Relaxed structures: Fm-3m CoSi2(111) on R-3m Bi2GeTe4(0001)

4 cells of CoSi2(111) on 3 of Bi2GeTe4(0001), with [1-10] along [10-10]; the film is strained by +0.0% and +0.0% in the plane and +0.1% along its normal. The learned potential PET-MAD placed the film on the substrate, for up to three pairs of terminations. DFT then relaxed up to 6 Å on each side of the interface, with the rest of the substrate held and the rest of the film rigid, and the same atoms of each slab alone.

The interface (12 Bi, 16 Co, 6 Ge, 32 Si and 24 Te atoms), relaxed in r2SCAN+rVV10:
90
Lattice="0 7.5043 0 -6.4989 -3.7521 0 0 0 51.2" pbc="T T F"
Te -4.33 -2.5 6.554
Te -6.496 1.252 6.554
Te -2.163 1.252 6.554
Bi -4.327 0.001 8.297
Bi -6.493 3.754 8.297
Bi -2.161 3.754 8.297
Te -6.497 -1.249 10.405
Te -2.164 -1.249 10.405
Te -4.331 2.503 10.405
Ge -4.333 -2.501 12.042
Ge -2.166 1.251 12.042
Ge 0 5.003 12.042
Te -4.333 0 13.689
Te 0 0 13.689
Te -2.166 3.752 13.689
Bi -2.166 -1.251 15.782
Bi -4.333 2.501 15.782
Bi 0 2.501 15.782
Te -4.333 -2.501 17.527
Te -2.166 1.251 17.527
Te 0 5.003 17.527
Te -4.333 0 20.649
Te 0 0 20.649
Te -2.166 3.752 20.649
Bi -2.166 -1.251 22.395
Bi -4.333 2.501 22.395
Bi 0 2.501 22.395
Te -4.333 -2.501 24.487
Te -2.166 1.251 24.487
Te 0 5.003 24.487
Ge -4.333 0 26.134
Ge 0 0 26.134
Ge -2.166 3.752 26.134
Te -6.429 -1.286 27.803
Te -2.178 -1.179 27.802
Te -4.398 2.446 27.807
Bi -2.237 1.298 29.89
Bi -0.014 4.917 29.899
Bi -4.25 5.032 29.879
Te -4.336 -0.009 31.632
Te 0 7.497 31.555
Te -2.175 3.731 31.961
Si -3.307 -1.902 34.236
Si -6.444 -0.098 34.235
Si -3.315 1.716 34.238
Si -0.022 7.408 34.236
Co -2.189 3.655 34.653
Co -5.43 -1.968 34.875
Co -2.189 -0.089 34.877
Co -5.443 1.78 34.879
Si -1.108 1.795 35.573
Si -4.341 3.657 35.575
Si -1.116 5.521 35.575
Si -4.354 -0.092 35.665
Si -5.437 -1.97 37.15
Si -2.189 3.655 37.059
Si -2.19 -0.094 37.151
Si -5.438 1.781 37.152
Co -4.354 -0.092 37.921
Co -1.111 1.798 37.864
Co -4.337 3.658 37.864
Co -1.116 5.519 37.865
Si -3.265 1.791 38.643
Si -0.028 3.659 38.644
Si -3.269 5.529 38.644
Si -0.021 7.411 38.632
Si -4.361 -0.105 40.174
Si -1.112 1.771 40.174
Si -4.361 3.647 40.174
Si -1.112 5.523 40.174
Co -3.28 1.77 40.942
Co -0.03 3.646 40.942
Co -3.28 5.522 40.942
Co -0.03 7.398 40.942
Si -5.444 -1.981 41.715
Si -2.195 -0.105 41.715
Si -5.444 1.771 41.715
Si -2.195 3.647 41.715
Si -3.28 1.766 43.238
Si -0.03 3.642 43.238
Si -3.28 5.518 43.238
Si -0.03 7.394 43.238
Co -5.447 -1.988 44.015
Co -2.197 -0.112 44.015
Co -5.447 1.764 44.015
Co -2.197 3.64 44.015
Si -4.364 -0.108 44.633
Si -1.114 1.768 44.633
Si -4.364 3.644 44.633
Si -1.114 5.52 44.633

The strained slab of Fm-3m CoSi2(111) alone (16 Co and 32 Si atoms), relaxed in r2SCAN+rVV10:
48
Lattice="0 7.5043 0 -6.4989 -3.7521 0 0 0 24" pbc="T T F"
Si -3.263 1.786 6.762
Si -0.013 3.662 6.762
Si -3.263 5.538 6.762
Si -0.013 7.414 6.762
Co -5.425 -1.959 7.422
Co -2.176 -0.083 7.422
Co -5.425 1.793 7.422
Co -2.176 3.669 7.422
Si -4.341 -0.082 8.18
Si -1.092 1.794 8.18
Si -4.341 3.67 8.18
Si -1.092 5.546 8.18
Si -5.429 -1.966 9.703
Si -2.179 -0.09 9.703
Si -5.429 1.786 9.703
Si -2.179 3.662 9.703
Co -4.345 -0.088 10.48
Co -1.095 1.788 10.48
Co -4.345 3.664 10.48
Co -1.095 5.54 10.48
Si -3.259 1.792 11.222
Si -0.009 3.668 11.222
Si -3.259 5.544 11.222
Si -0.009 7.42 11.222
Si -4.355 -0.107 12.764
Si -1.105 1.769 12.764
Si -4.355 3.645 12.764
Si -1.105 5.521 12.764
Co -3.273 1.768 13.532
Co -0.024 3.644 13.532
Co -3.273 5.52 13.532
Co -0.024 7.396 13.532
Si -5.437 -1.983 14.305
Si -2.188 -0.107 14.305
Si -5.437 1.769 14.305
Si -2.188 3.645 14.305
Si -3.273 1.764 15.829
Si -0.024 3.64 15.829
Si -3.273 5.516 15.829
Si -0.024 7.392 15.829
Co -5.44 -1.99 16.605
Co -2.191 -0.114 16.605
Co -5.44 1.762 16.605
Co -2.191 3.638 16.605
Si -4.357 -0.11 17.223
Si -1.108 1.766 17.223
Si -4.357 3.642 17.223
Si -1.108 5.518 17.223
